Relaxed surfaces of BaCo2P2 (I4/mmm)

Miller indices refer to the conventional cell with roughly a = 3.8 Å, c = 12.5 Å. A slab's termination, or an adsorbate's site, needn't be the most stable one. Unless it was free, the lattice is the bulk crystal's, which may come from another functional.

A (001) slab (2 Ba, 4 Co and 4 P atoms, net moment 2.2 μB), relaxed in r2SCAN with the first 4 atoms held:
10
Lattice="3.807 0 0 0 3.807 0 0 0 26.1373" pbc="T T F"
Ba 0 0 12.075
P 1.903 1.903 14.063
Co 1.903 0 15.156
Co 0 1.903 15.156
P 0 0 7.946
Co 1.903 0 8.997
Co 0 1.903 8.997
P 1.903 1.903 10.102
P 0 0 16.277
Ba 1.903 1.903 17.96

A (105) slab (10 Ba, 20 Co and 20 P atoms, net moment 10.8 μB), relaxed in r2SCAN:
50
Lattice="7.614 0 0 -1.9035 11.3384 0 0 0 26.1457" pbc="T T F"
Ba 0.001 0.288 8.036
P 1.916 2.633 8.585
P 5.699 2.633 8.583
Co 1.901 4.747 8.679
Co 5.714 4.75 8.677
P 0.002 5.53 9.384
P 3.806 5.514 9.384
Co -0.001 3.269 9.499
Co 3.809 3.255 9.5
Ba 1.903 8.195 10.062
Ba 5.707 8.094 10.194
Co 1.909 1.644 10.496
Co 5.705 1.642 10.494
P -0.017 10.76 10.488
P 3.824 10.754 10.493
Co 3.811 0.038 11.435
P 0 2.233 11.406
P 3.808 2.23 11.416
Co -0.003 0.047 11.46
Ba 1.904 4.971 12.036
Ba 5.711 4.93 12.056
Co 0.004 9.822 12.505
Co 3.803 9.808 12.511
P 0.004 7.638 12.723
P 3.803 7.624 12.737
P 1.907 10.413 13.409
P 5.707 10.4 13.422
Co 1.907 8.229 13.635
Co 5.707 8.216 13.641
Ba 5.71 1.728 14.109
Ba 1.903 1.769 14.089
P 0 4.465 14.739
P 3.806 4.469 14.73
Co 0.003 6.652 14.686
Co 3.803 6.661 14.711
Co 5.705 5.055 15.65
Co 1.909 5.057 15.652
P 1.887 7.283 15.653
P 5.727 7.277 15.658
Ba 0.003 9.943 15.952
Ba 3.807 9.842 16.083
Co 0.001 3.43 16.647
Co 3.805 3.444 16.645
P -0.002 1.168 16.762
P 3.808 1.185 16.762
Co 1.9 1.949 17.469
Co 5.713 1.952 17.467
P 1.915 4.065 17.562
P 5.698 4.066 17.561
Ba -0.001 6.411 18.11
